Relaxed structures: amorphous SiO2/HfO2 with an oxide layer of 50% Cs and 50% Na

Each slab has the added oxide between SiO2 below and HfO2 above. Learned potentials melted, quenched and relaxed it. DFT then relaxed only its middle, for up to 12 steps.

A slab (Cs4Hf24Na4O100Si24), relaxed in r2SCAN:
156
Lattice="10.5 0 0 0 10.5 0 0 0 29" pbc="T T F"
O 1.726 0.815 5.123
O 8.563 4.352 5.176
O 9.904 9.843 5.244
O 4.494 1.259 5.322
O 8.873 7.211 5.256
O 7.326 1.817 5.447
O 9.898 2.016 5.481
O 2.766 3.223 5.504
O 5.592 3.574 5.728
Si 0.227 0.651 5.785
Si 2.967 1.622 5.815
Si 8.208 5.837 5.832
O 6.58 5.995 5.785
Si 8.563 2.838 5.862
Si 5.797 2.002 5.989
O 1.761 5.754 6.008
Si 9.53 8.482 6.071
Si 2.728 4.519 6.457
Si 5.654 4.928 6.593
O 0.451 7.987 6.625
O 4.114 5.325 6.719
Si 1.43 6.865 7.16
O 8.553 8.902 7.285
O 0.432 0.506 7.4
O 2.876 1.287 7.409
O 8.64 5.703 7.403
O 8.455 3.114 7.476
O 5.712 1.647 7.56
O 2.737 7.598 7.79
O 2.188 3.916 7.873
O 6.353 4.644 8.04
Si 7.969 4.474 8.25
Si 1.719 0.686 8.384
O 0.811 6.047 8.412
O 6.681 10.021 8.703
Si 8.082 9.222 8.782
Si 5.981 0.964 8.968
O 1.352 2.05 9.11
Si 1.754 4.87 9.13
Si 2.888 7.319 9.405
O 3.083 5.708 9.617
O 1.532 10.114 9.569
O 4.516 0.861 9.7
O 9.332 9.946 9.651
O 8.464 4.484 9.765
O 7.634 7.978 9.761
O 6.91 1.873 9.917
O 4.068 8.243 10.004
O 1.556 7.61 10.307
O 1.172 4.059 10.447
Si 0.156 10.322 10.518
Si 1.33 2.432 10.63
Si 4.116 1.207 11.243
O 0.153 1.384 11.163
O 6.858 5.946 11.242
Si 7.992 4.775 11.294
Si 7.173 7.547 11.269
O 2.708 2.015 11.391
Si 6.882 1.932 11.572
Si 4.263 8.68 11.562
O 0.555 9.43 11.821
O 5.26 2.078 11.948
Si 1.402 8.019 11.856
O 5.797 8.241 11.884
O 4.037 10.241 11.938
O 7.455 3.42 11.955
O 9.21 5.298 12.21
O 7.589 0.752 12.292
O 8.417 7.777 12.293
O 2.977 8.041 12.407
O 0.525 7.037 12.75
Si 9.435 6.692 13.051
Na 9.488 1.396 13.209
O 9.145 6.677 14.592
Cs 2.991 5.533 15.005
Cs 7.372 9.537 14.978
Cs 6.489 3.048 15.078
O 8.925 1.579 15.24
Cs 3.07 9.948 15.3
O 0.502 4.353 15.677
O 1.006 7.504 16.276
O 1.09 1.239 16.407
Hf 10.076 5.963 16.377
Hf 9.995 2.633 16.474
Na 10.454 9.719 16.545
O 8.568 4.26 16.626
O 8.568 9.339 17.597
O 8.699 6.466 17.851
O 1.932 9.679 17.886
O 3.336 2.846 18.032
O 6.154 2.988 17.982
O 3.293 6.093 17.952
O 5.848 9.416 17.977
Na 7.299 0.784 18.13
O 6.159 6.22 18.107
O 0.831 3.059 18.158
O 0.69 5.88 18.16
Hf 1.972 1.198 18.307
O 9.03 2.073 18.252
Hf 7.381 4.571 18.322
Hf 1.958 7.72 18.28
Hf 7.442 8.027 18.485
Hf 2.253 4.471 18.658
O 3.68 0.825 19.376
O 3.627 8.055 19.476
Hf 4.912 2.682 19.555
Hf 4.778 6.268 19.629
Na 9.912 9.714 19.64
Hf 10.082 2.846 19.737
O 8.849 4.505 19.698
Hf 4.874 9.721 19.672
Hf 9.884 6.327 19.762
O 0.818 1.143 19.976
O 3.701 4.488 19.994
O 0.907 7.752 19.97
O 8.666 7.834 20.022
O 6.099 0.986 20.129
O 6.178 4.479 20.104
O 0.913 4.459 20.227
O 6.07 7.942 20.165
O 4.959 2.711 21.802
O 10.209 2.711 21.795
O 4.957 6.213 21.802
O 10.207 6.212 21.797
O 4.955 9.712 21.802
O 10.207 9.71 21.797
O 2.238 2.712 21.995
O 7.486 2.712 21.999
O 2.236 6.211 21.996
O 7.484 6.215 22
O 2.235 9.712 21.996
O 7.484 9.713 21.999
Hf 1.124 0.962 22.279
Hf 6.373 0.963 22.287
Hf 1.125 4.46 22.28
Hf 6.374 4.463 22.286
Hf 1.123 7.961 22.28
Hf 6.371 7.963 22.289
Hf 3.709 2.71 23.386
Hf 8.962 2.712 23.383
Hf 3.707 6.21 23.386
Hf 8.96 6.212 23.383
Hf 3.706 9.711 23.387
Hf 8.96 9.711 23.383
O 2.562 0.962 23.809
O 5.004 0.961 23.759
O 7.815 0.963 23.812
O 10.255 0.963 23.751
O 2.563 4.462 23.81
O 5.004 4.461 23.756
O 7.816 4.464 23.811
O 10.256 4.46 23.751
O 2.562 7.962 23.808
O 5.003 7.962 23.761
O 7.815 7.964 23.812
O 10.255 7.962 23.754

A slab (Cs4Hf24Na4O100Si24), relaxed in r2SCAN:
156
Lattice="10.5 0 0 0 10.5 0 0 0 29" pbc="T T F"
O 0.976 9.902 5.144
O 9.453 1.031 5.152
O 2.692 1.472 5.164
O 3.424 9.337 5.337
O 3.265 4.152 5.387
O 4.354 6.725 5.41
O 9.105 8.671 5.351
O 8.498 3.562 5.534
Si 9.963 10.041 5.663
O 0.69 3.065 5.782
O 5.934 4.643 5.822
Si 2.359 10.477 5.759
Si 9.647 2.476 5.947
Si 2.338 2.895 5.915
O 8.193 6.123 5.878
Si 4.397 5.188 6.025
Si 4.208 8.184 6.157
Si 7.524 4.675 6.262
O 5.645 8.907 6.436
Si 8.807 7.499 6.484
O 10.143 7.243 7.347
O 9.979 10.101 7.286
O 2.252 0.192 7.391
O 9.347 2.107 7.51
O 2.799 2.696 7.471
O 3.351 7.867 7.51
O 7.481 0.161 7.637
O 3.961 5.355 7.593
O 7.769 8.031 7.591
Si 6.704 9.219 7.621
O 7.533 4.379 7.848
Si 9.003 0.622 8.067
Si 2.952 1.328 8.336
Si 3.072 6.487 8.346
O 1.5 6.109 8.479
O 4.458 0.77 8.6
Si 0.264 7.063 8.842
O 5.97 9.143 9.056
Si 7.29 4.412 9.469
O 0.874 8.393 9.598
O 9.122 0.403 9.651
O 2.17 1.515 9.735
Si 5.056 10.297 9.71
O 3.721 6.697 9.786
O 6.26 3.225 9.909
O 9.908 6.292 9.947
O 6.641 5.843 9.992
O 8.673 4.175 10.267
O 3.867 9.437 10.386
O 5.796 0.703 10.777
Si 3.834 7.898 10.842
Si 9.804 5.071 11.053
Si 9.07 0.907 11.198
Si 1.572 1.294 11.243
Si 6.32 2.209 11.216
O 7.798 7.938 11.201
Si 1.182 8.666 11.186
Si 6.637 6.795 11.3
O 10.471 1.665 11.422
O 7.889 1.915 11.475
O 0.602 4.315 11.545
O 1.523 10.186 11.497
O 5.215 7.566 11.583
O 2.481 7.803 11.732
O 10.442 8.139 12.053
Cs 3.619 4.675 12.165
O 8.82 10.125 12.191
Si 8.893 8.508 12.276
O 2.25 2.19 12.351
O 9.213 5.703 12.432
O 5.608 2.685 12.523
O 6.747 5.994 12.709
Hf 0.531 3.161 13.439
Cs 5.832 9.898 13.442
Si 8.158 6.155 13.582
O 8.439 7.831 13.699
O 9.199 2.685 13.825
Na 7.143 3.4 13.976
O 0.848 1.545 14.566
O 0.979 4.429 14.943
O 8.085 5.408 14.931
O 7.525 0.821 15.354
Hf 9.556 1.416 15.462
Cs 3.32 1.492 15.608
Cs 2.649 7.7 15.618
O 5.38 9.294 16.268
Na 8.976 8.055 16.447
O 10.237 10.222 16.397
O 9.584 2.858 16.735
Hf 6.438 0.394 16.873
Na 7.729 4.267 16.866
Hf 0.603 4.328 16.951
O 6.263 2.381 17.407
O 1.784 2.878 17.588
O 1.823 5.825 17.566
O 7.378 6.563 17.599
O 7.589 9.537 17.618
O 2.445 9.797 17.68
Hf 5.933 7.987 17.869
O 4.417 6.79 18.071
Hf 0.484 10.121 18.205
O 9.659 5.086 18.31
O 9.88 8.624 18.817
O 5.22 9.41 19.009
O 9.623 0.747 19.1
O 4.264 1.377 19.136
O 4.265 4.034 19.169
Hf 2.928 6.078 19.193
Hf 2.695 2.716 19.344
Hf 5.83 2.701 19.278
Hf 8.247 6.037 19.29
Hf 3.386 9.839 19.412
Na 9.478 2.89 19.519
Hf 8.3 9.817 19.483
O 1.803 0.823 19.823
O 6.989 1.001 19.843
O 7.142 4.393 19.76
O 7.268 7.891 19.827
O 2.356 7.952 19.823
O 1.768 4.441 19.936
O 3.138 2.685 21.517
O 8.389 2.684 21.519
O 3.137 6.179 21.515
O 8.387 6.181 21.52
O 3.136 9.684 21.513
O 8.385 9.682 21.518
O 0.61 2.687 21.713
O 5.86 2.68 21.707
O 0.608 6.183 21.711
O 5.859 6.177 21.712
O 0.608 9.684 21.713
O 5.858 9.678 21.709
Hf 1.724 0.935 21.999
Hf 6.975 0.93 22
Hf 1.727 4.435 22.001
Hf 6.977 4.429 22
Hf 1.722 7.933 21.997
Hf 6.973 7.928 22.001
Hf 4.392 2.678 23.101
Hf 9.64 2.684 23.104
Hf 4.389 6.176 23.101
Hf 9.64 6.181 23.104
Hf 4.386 9.678 23.098
Hf 9.637 9.682 23.103
O 0.285 0.934 23.525
O 3.094 0.93 23.472
O 5.536 0.929 23.522
O 8.343 0.932 23.475
O 0.288 4.435 23.53
O 3.096 4.433 23.477
O 5.539 4.425 23.526
O 8.346 4.432 23.477
O 0.284 7.931 23.526
O 3.092 7.934 23.468
O 5.533 7.927 23.524
O 8.342 7.935 23.475

A slab (Cs4Hf24Na4O100Si24), relaxed in r2SCAN:
156
Lattice="10.5 0 0 0 10.5 0 0 0 29" pbc="T T F"
O 9.097 1.572 5.034
O 8.231 4.339 5.122
O 7.171 6.848 5.124
O 8.261 9.441 5.179
O 0.413 10.182 5.423
Si 9.341 0.075 5.685
Si 8.939 3.014 5.825
O 5.529 4.785 5.794
Si 7.1 5.345 5.804
Si 7.196 8.347 5.811
O 5.653 8.899 5.829
O 3.192 10.084 5.775
O 5.599 0.946 6.008
O 2.897 3.779 6.247
O 10.487 3.394 6.336
Si 4.717 10.113 6.395
Si 1.708 10.411 6.406
O 1.726 1.472 6.845
O 7.702 2.66 6.849
Si 1.526 3.075 6.91
Si 4.393 4.19 6.852
Si 6.295 1.896 7.146
O 9.164 0.213 7.302
O 7.702 8.119 7.341
O 7.541 5.536 7.364
O 5.116 2.912 7.548
O 1.435 9.415 7.663
O 4.487 10.1 8.004
O 4.138 5.215 8.085
O 6.744 0.899 8.338
Si 7.386 6.855 8.307
O 1.603 3.578 8.444
Si 8.28 0.438 8.623
O 5.848 6.997 8.806
Si 1.433 9.188 9.258
Si 4.977 5.751 9.373
O 8.11 9.602 9.522
O 8.91 1.588 9.561
O 8.312 6.733 9.612
Si 4.234 9.977 9.6
O 2.969 8.983 9.749
O 0.641 7.895 9.829
O 6.109 4.68 9.916
Si 2.105 3.697 9.957
O 0.718 10.459 9.989
O 3.75 0.849 10.333
O 3.714 3.675 10.399
O 5.539 9.453 10.387
O 1.623 5.134 10.516
O 3.991 6.379 10.496
O 1.616 2.407 10.793
Si 7.092 9.59 10.797
Si 8.494 1.655 11.13
Si 8.237 6.877 11.236
Si 6.818 4.307 11.339
O 7.966 3.16 11.361
Si 2.706 5.976 11.416
O 7.332 0.547 11.506
Si 2.752 1.431 11.479
Si 0.453 7.71 11.456
Si 0.425 0.076 11.61
O 7.528 8.287 11.647
O 9.747 6.702 11.762
O 7.421 5.674 11.918
O 9.811 1.202 11.964
Si 4.088 3.698 12.044
O 1.885 7.209 12.041
O 10.478 9.114 12.105
O 1.878 0.345 12.276
O 5.659 3.77 12.318
O 3.575 2.275 12.589
O 3.281 4.993 12.583
Cs 4.859 9.888 14.415
Cs 9.682 3.608 14.771
Cs 8.445 10.433 15.222
Na 6.233 2.998 15.268
Cs 3.114 6.817 15.348
O 5.267 4.8 15.799
O 0.262 1.303 15.859
O 10.069 8.492 15.889
O 1.114 4.815 15.972
Na 8.123 7.22 16.009
O 5.978 8.229 15.965
Na 2.522 0.496 16.143
O 4.755 1.607 16.113
Na 3.255 3.579 16.138
O 3.818 9.502 17.382
O 6.952 3.081 17.549
O 1.811 2.917 17.706
O 9.695 3.318 17.662
Hf 5.75 4.958 17.667
O 9.648 6.4 17.687
O 1.685 6.812 17.724
Hf 0.221 8.249 17.662
Hf 0.314 1.534 17.77
Hf 0.546 4.91 17.819
O 7.003 6.562 17.75
O 1.209 10.1 17.811
O 6.573 10.26 17.797
Hf 5.509 1.578 17.941
Hf 5.47 8.356 17.855
O 4.396 6.423 18.065
O 4.483 3.509 18.392
O 9.14 1.143 18.87
O 9.16 8.601 18.914
O 3.982 1.144 19.187
Hf 8.24 3.187 19.216
Hf 2.78 9.964 19.185
Hf 8.28 6.536 19.275
Hf 2.873 6.817 19.344
Hf 7.873 10.126 19.345
Hf 2.864 2.897 19.372
O 1.895 4.849 19.588
O 9.391 4.835 19.634
O 4.048 8.433 19.628
O 6.834 4.811 19.67
O 6.758 8.345 19.721
O 1.484 1.352 19.757
O 6.769 1.475 19.774
O 1.471 8.332 19.763
O 2.695 3.107 21.4
O 7.945 3.101 21.406
O 2.694 6.605 21.404
O 7.944 6.606 21.405
O 2.692 10.104 21.399
O 7.944 10.111 21.406
O 0.167 3.107 21.597
O 5.417 3.105 21.598
O 0.165 6.606 21.598
O 5.418 6.605 21.599
O 0.165 10.105 21.595
O 5.417 10.107 21.595
Hf 1.281 1.356 21.881
Hf 6.534 1.356 21.891
Hf 1.282 4.857 21.887
Hf 6.531 4.855 21.888
Hf 1.282 8.356 21.885
Hf 6.531 8.357 21.886
Hf 3.945 3.104 22.987
Hf 9.197 3.105 22.99
Hf 3.946 6.604 22.988
Hf 9.196 6.605 22.989
Hf 3.945 10.104 22.984
Hf 9.197 10.105 22.989
O 2.651 1.357 23.354
O 5.092 1.353 23.413
O 7.902 1.359 23.368
O 10.345 1.355 23.41
O 2.651 4.856 23.361
O 5.093 4.854 23.413
O 7.902 4.857 23.361
O 10.343 4.856 23.412
O 2.651 8.36 23.359
O 5.092 8.355 23.41
O 7.901 8.359 23.359
O 10.343 8.356 23.413

A slab (Cs4Hf24Na4O100Si24), relaxed in r2SCAN:
156
Lattice="10.5 0 0 0 10.5 0 0 0 30" pbc="T T F"
O 8.393 4.509 5.5
O 8.244 7.063 5.489
O 7.973 9.884 5.574
O 0.347 5.81 5.711
O 7.394 2.097 5.842
O 5.726 4.216 5.974
O 3.001 4.612 6.003
Si 9.213 5.822 6.026
O 9.852 1.128 6.178
Si 7.237 3.66 6.278
Si 8.273 8.459 6.331
Si 8.248 0.815 6.35
O 0.649 3.451 6.421
Si 1.443 4.853 6.514
O 4.195 2.248 6.611
Si 4.308 3.884 6.698
O 9.821 8.393 6.768
Si 0.405 1.994 7.058
O 1.873 1.411 7.309
O 1.326 9.439 7.578
Si 3.43 1.327 7.698
O 9.158 5.789 7.653
O 7.431 8.527 7.746
O 3.8 10.243 7.803
O 7.784 0.582 7.904
O 7.485 3.846 7.891
O 1.698 5.361 8.044
Si 0.031 8.687 8.17
O 4.382 4.26 8.302
O 3.086 7.684 8.365
Si 2.68 9.255 8.425
O 10.147 2.132 8.453
Si 8.338 4.94 8.749
Si 7.905 9.722 8.785
Si 1.965 6.646 8.984
O 0.535 7.417 9.041
O 9.495 9.501 9.114
O 3.798 1.893 9.17
Si 4.51 3.279 9.608
O 9.52 4.205 9.663
Si 9.857 2.637 9.917
O 6.035 2.926 9.997
O 7.533 5.646 9.969
O 2.428 9.609 9.991
O 7.11 9.744 10.184
O 8.533 1.881 10.449
O 2.24 6.106 10.419
O 0.657 2.537 10.882
O 3.767 3.925 10.889
O 4.623 10.037 10.957
Si 7.145 2.462 11.08
Na 0.546 4.896 11.361
Si 6.14 10.16 11.444
Si 7.927 5.37 11.595
O 4.49 6.727 11.562
Si 3.108 9.753 11.598
Si 2.887 6.801 11.72
O 6.527 1.2 11.898
O 7.568 3.768 11.924
O 2.211 0.553 12.024
O 2.334 8.253 12.014
O 9.328 5.869 12.062
Si 1.282 1.848 12.284
Si 3.345 4.216 12.433
Cs 9.807 8.896 12.427
O 6.842 6.153 12.526
O 2.442 5.584 12.721
O 2.35 3.027 12.838
O 6.389 9.231 12.759
Si 5.301 6.175 12.881
O 4.723 4.648 13.214
O 0.119 1.595 13.298
O 3.849 9.621 13.32
Si 5.203 8.94 13.935
O 4.99 7.273 14.03
Na 0.405 3.728 14.743
Na 1.234 0.399 15.018
Cs 8.224 1.22 15.02
Cs 4.193 1.912 15.015
Na 2.265 7.603 15.04
Cs 8.605 6.798 15.331
O 5.703 9.404 15.366
O 0.885 5.741 15.491
O 0.489 8.929 15.566
O 1.649 2.413 15.858
O 5.662 3.572 16.98
O 10.009 0.411 17.194
O 9.371 2.868 17.202
Hf 1.204 5.891 17.334
O 4.939 7.299 17.437
O 2.247 7.655 17.428
O 4.621 0.473 17.52
Hf 0.64 9.098 17.496
Hf 5.81 9.172 17.514
O 1.969 0.195 17.555
O 7.157 0.333 17.631
Hf 0.872 2.075 17.557
O 3.292 5.019 17.634
O 10.146 7.175 17.775
Hf 5.45 5.412 17.853
O 7.476 8.23 17.904
Hf 5.963 1.974 18.095
O 7.548 5.324 18.209
O 0.867 4.115 18.293
Hf 8.834 0.701 18.764
Hf 9.06 3.769 18.989
Hf 3.294 0.387 19.104
O 2.352 2.214 19.09
Hf 8.479 6.969 19.097
O 7.572 2.353 19.167
Hf 3.35 7.569 19.2
O 9.766 9.467 19.287
Hf 2.724 4.213 19.4
O 4.807 9.159 19.387
O 10.236 2.006 19.536
O 4.8 2.058 19.608
O 4.691 5.619 19.622
O 2.18 9.159 19.577
O 9.74 5.472 19.769
O 1.927 6.088 19.857
O 7.068 6.654 20.619
O 9.369 7.562 20.918
O 8.884 3.46 21.101
O 3.702 3.9 21.176
O 3.72 0.521 21.336
O 6.333 0.519 21.285
O 9.04 0.623 21.314
O 6.231 3.966 21.295
O 3.77 7.37 21.3
Hf 10.127 9.43 21.25
O 0.948 3.993 21.519
Hf 0.279 5.989 21.502
Hf 5.21 2.247 21.672
Hf 5.316 5.78 21.702
O 1.02 0.334 21.843
Hf 10.378 2.191 21.779
O 1.042 7.938 22.049
Hf 5.117 9.46 22.015
Hf 7.891 7.202 22.373
O 5.915 7.729 22.503
Hf 7.802 3.894 22.697
O 9.195 5.626 22.709
Hf 7.67 0.58 22.85
Hf 2.496 3.996 22.821
O 8.63 9.101 22.812
Hf 2.595 0.717 22.983
Hf 2.736 7.343 22.958
O 3.843 2.317 23.212
O 6.564 2.333 23.18
O 3.921 5.608 23.221
O 6.765 5.568 23.199
O 9.039 2.25 23.331
O 1.467 5.752 23.263
O 1.365 2.326 23.384
O 3.297 9.298 23.407
O 6.054 10.137 23.59

A slab (Cs4Hf24Na4O100Si24), relaxed in r2SCAN:
156
Lattice="10.5 0 0 0 10.5 0 0 0 29" pbc="T T F"
O 4.413 2.258 5.18
O 3.94 5.146 5.23
O 2.058 3.404 5.369
O 4.41 7.723 5.484
O 2.868 0.084 5.64
O 1.858 6.798 5.639
O 5.436 10.142 5.571
Si 3.628 3.621 5.713
O 9.622 7.086 5.688
O 7.02 7.79 5.845
Si 4.308 0.776 5.928
O 0.536 1.276 5.877
Si 3.434 6.524 5.966
Si 5.616 8.594 6.135
O 0.703 9.109 6.058
O 10.113 3.799 6.209
Si 0.883 2.815 6.298
O 7.891 5.193 6.318
Si 0.564 7.515 6.316
Si 8.194 6.815 6.439
Si 1.424 10.497 6.377
O 8.135 2.381 7.03
Si 8.693 3.921 6.982
O 3.928 3.719 7.302
O 4.317 1.161 7.52
O 3.536 6.479 7.575
O 1.507 2.741 7.814
O 5.439 8.671 7.751
O 0.491 7.145 7.912
O 1.609 0.13 7.999
O 6.822 0.281 8.048
O 8.406 7.182 8.02
Si 7.302 1.797 8.314
Si 4.563 2.6 8.257
O 6.127 2.892 8.355
O 8.848 4.271 8.543
Si 1.221 1.483 8.801
Si 6.03 9.64 8.902
Si 9.74 7.282 8.958
O 10.192 1.562 9.137
Si 3.995 6.21 9.052
O 5.594 5.946 9.27
O 4.677 10.299 9.681
O 7.838 1.742 9.833
O 4.201 2.465 9.819
O 9.852 8.684 9.794
O 3.071 5.096 9.852
O 9.7 6.044 10.006
O 6.947 9.014 10.021
O 2.183 1.087 10.117
Si 8.909 4.628 10.142
O 3.675 7.34 10.242
Na 2.172 9.018 10.295
Si 3.824 0.995 10.45
Si 9.31 1.745 10.489
O 7.367 4.756 10.749
Si 6.141 5.832 10.823
O 9.543 3.319 10.936
Si 3.302 5.995 11.239
O 9.789 0.447 11.349
Si 9.798 9.276 11.365
Na 5.891 3.031 11.588
O 6.681 7.088 11.617
Si 6.917 8.687 11.627
O 4.797 5.381 11.721
O 4.137 0.924 12
O 0.617 8.627 12.043
O 8.43 8.92 12.131
O 2.157 6.362 12.227
O 6.757 1.313 12.409
O 5.772 9.364 12.492
O 9.934 6.235 12.622
Si 0.707 7.073 12.903
Si 5.55 0.48 12.986
O 1.166 7.419 14.381
O 5.106 0.573 14.477
Cs 8.004 6.898 15.119
Cs 4.27 7.332 15.212
Cs 2.585 1.893 15.448
Cs 9.266 2.131 15.367
O 2.516 5.036 16.024
O 9.934 5.158 16.035
Hf 1.048 6.277 16.14
Na 5.857 1.589 16.368
O 1.464 7.98 17.298
O 7.505 0.536 17.619
O 0.9 3.131 17.643
O 4.513 3.139 17.633
O 7.821 3.192 17.583
O 7.584 8.329 17.587
O 1.173 0.351 17.66
O 4.369 0.397 17.757
O 4.553 5.656 17.812
O 4.43 8.408 17.75
Na 9.55 9.69 17.824
O 7.831 5.662 17.851
Hf 2.749 4.37 18.084
Hf 9.607 4.432 18.077
O 0.93 5.594 18.072
Hf 2.691 9.586 18.181
Hf 6.142 9.558 18.232
Hf 6.188 4.371 18.274
Hf 0.851 1.697 19.205
Hf 7.938 1.689 19.258
Hf 4.402 1.759 19.32
Hf 7.951 7.117 19.278
O 9.727 8.1 19.297
O 2.679 2.857 19.442
O 9.613 2.913 19.402
Hf 4.433 7.011 19.35
Hf 0.896 7.11 19.401
O 6.169 2.884 19.6
O 2.64 8.197 19.643
O 9.631 0.478 19.726
O 2.788 5.613 19.742
O 6.159 8.168 19.696
O 2.687 0.363 19.783
O 6.136 0.368 19.803
O 6.143 5.644 19.825
O 9.606 5.622 19.772
O 0.909 1.546 21.44
O 4.411 1.544 21.437
O 7.911 1.544 21.438
O 0.91 6.797 21.447
O 4.409 6.795 21.442
O 7.915 6.794 21.445
O 0.912 4.271 21.64
O 4.411 4.27 21.638
O 7.914 4.269 21.637
O 0.912 9.519 21.637
O 4.413 9.518 21.634
O 7.916 9.517 21.637
Hf 2.663 0.134 21.922
Hf 6.165 0.132 21.922
Hf 9.664 0.134 21.924
Hf 2.662 5.385 21.93
Hf 6.163 5.383 21.928
Hf 9.662 5.385 21.931
Hf 0.911 2.797 23.026
Hf 4.412 2.795 23.023
Hf 7.912 2.795 23.023
Hf 0.912 8.05 23.03
Hf 4.413 8.048 23.026
Hf 7.914 8.047 23.028
O 2.664 1.502 23.393
O 6.162 1.503 23.391
O 9.659 1.501 23.396
O 2.668 6.754 23.402
O 6.16 6.755 23.397
O 9.66 6.752 23.405
O 2.662 9.196 23.45
O 6.164 9.195 23.449
O 2.661 3.943 23.453
O 6.162 3.943 23.451
O 9.662 3.942 23.453
O 9.665 9.194 23.453

A slab (Cs4Hf24Na4O100Si24), relaxed in r2SCAN:
156
Lattice="10.5 0 0 0 10.5 0 0 0 29" pbc="T T F"
O 0.461 9.756 5.078
O 0.655 1.933 5.183
O 9.621 7.134 5.273
O 3.019 0.403 5.51
O 9.746 4.379 5.577
Si 1.363 0.512 5.687
Si 9.87 8.713 5.771
O 8.379 9.39 5.761
Si 10.28 2.947 6.168
Si 9.252 5.818 6.22
O 5.738 10.232 6.19
O 7.651 5.815 6.626
O 3.642 8.702 6.628
Si 4.124 10.233 6.568
O 8.962 2.128 6.706
O 4.944 6.432 6.704
Si 7.14 9.61 6.818
O 2.16 6.698 7.167
O 0.056 8.493 7.224
O 1.25 0.537 7.303
Si 3.674 7.267 7.339
Si 6.43 6.566 7.418
O 0.745 3.134 7.483
O 6.796 8.162 7.482
O 10.139 5.967 7.577
Si 0.728 7.141 7.819
O 7.773 0.113 7.931
O 4.055 0.388 8.061
Si 8.644 1.46 8.158
Si 0.999 1.764 8.34
O 6.143 5.999 8.94
O 3.961 7.389 8.934
O 10.043 1.364 8.979
O 7.669 2.385 9.133
O 2.214 1.679 9.373
O 0.753 7.384 9.42
Si 3.334 0.516 9.48
Na 2.375 5.864 9.805
Cs 8.897 4.974 9.927
O 2.646 9.624 9.903
Si 5.202 6.834 9.991
O 1.441 4.058 10.242
O 9.272 9.063 10.269
O 4.454 0.893 10.555
Si 7.462 2.08 10.748
O 6.201 7.875 10.68
O 7.513 0.479 10.847
Si 10.328 7.903 10.778
O 4.549 5.843 11.13
O 6.067 2.668 11.381
Si 2.327 9.049 11.38
Si 8.703 10.049 11.449
O 2.928 7.569 11.526
O 8.663 2.757 11.599
O 9.858 6.708 11.635
Si 1.918 3.679 11.681
O 0.791 8.884 11.659
Si 4.648 1.95 11.763
O 3.378 2.901 11.853
O 9.782 0.538 12.162
Si 6.655 8.099 12.286
Si 3.49 6.292 12.355
O 0.762 2.83 12.465
O 2.404 5.102 12.507
O 7.976 9.056 12.496
O 2.911 10.053 12.477
Si 9.777 2.125 12.7
O 5.435 9.135 12.652
O 4.778 1.124 13.199
O 6.746 6.839 13.184
Si 4.323 10.046 13.263
O 3.928 6.817 13.811
O 9.307 2.303 14.173
Cs 7.065 4.161 14.413
Cs 0.072 5.536 14.619
O 3.932 9.467 14.73
Cs 0.297 10.086 15.026
Si 3.892 7.827 15.151
Na 7.323 7.926 15.189
Na 3.904 1.391 15.455
O 2.469 7.503 15.836
O 2.214 2.665 16.027
Na 3.604 4.499 15.978
O 5.194 7.593 16.037
O 9.324 7.829 16.058
O 5.231 2.974 16.156
O 7.527 3.604 17.73
O 0.363 6.177 17.742
O 7.198 8.799 17.688
O 0.177 0.952 17.796
O 7.419 1.052 17.752
Hf 1.861 2.22 17.787
Hf 5.796 2.362 17.843
O 0.176 3.502 17.81
O 3.854 6.026 17.813
O 7.303 6.315 17.823
O 3.865 1.216 17.856
Hf 2.11 7.328 17.854
Hf 9.053 7.601 17.903
Hf 5.564 7.619 18.104
Hf 9.061 2.39 18.244
O 0.77 8.748 18.224
O 3.574 8.715 18.232
O 2.326 3.781 19.045
O 5.466 3.873 19.166
Hf 7.303 10.163 19.241
Hf 0.31 4.933 19.295
Hf 7.355 4.973 19.286
O 9.029 9.111 19.37
Hf 0.213 10.224 19.402
Hf 3.965 10.38 19.355
Hf 3.847 4.995 19.5
O 5.599 9.12 19.538
O 5.637 1.097 19.744
O 9.07 3.842 19.675
O 9.128 6.289 19.718
O 2.065 0.674 19.752
O 9.07 1.085 19.808
O 2.075 6.301 19.764
O 5.59 6.341 19.788
O 0.341 2.811 21.402
O 3.838 2.812 21.399
O 7.34 2.813 21.4
O 0.344 8.064 21.395
O 3.842 8.062 21.397
O 7.344 8.064 21.396
O 0.341 0.284 21.596
O 3.84 0.285 21.592
O 7.343 0.287 21.594
O 0.338 5.535 21.596
O 3.842 5.536 21.595
O 7.339 5.535 21.594
Hf 2.09 1.399 21.884
Hf 5.592 1.4 21.881
Hf 9.092 1.401 21.885
Hf 2.09 6.649 21.88
Hf 9.088 6.649 21.882
Hf 5.591 6.651 21.881
Hf 0.339 4.063 22.986
Hf 3.84 4.063 22.984
Hf 7.338 4.063 22.984
Hf 0.341 9.311 22.983
Hf 3.84 9.313 22.982
Hf 7.342 9.314 22.982
O 2.091 2.768 23.356
O 5.59 2.767 23.354
O 9.092 2.768 23.357
O 2.09 5.209 23.407
O 5.59 5.209 23.409
O 9.087 5.209 23.41
O 2.09 8.018 23.351
O 5.593 8.019 23.352
O 9.091 8.018 23.353
O 2.091 10.459 23.409
O 5.59 10.459 23.406
O 9.09 10.46 23.411
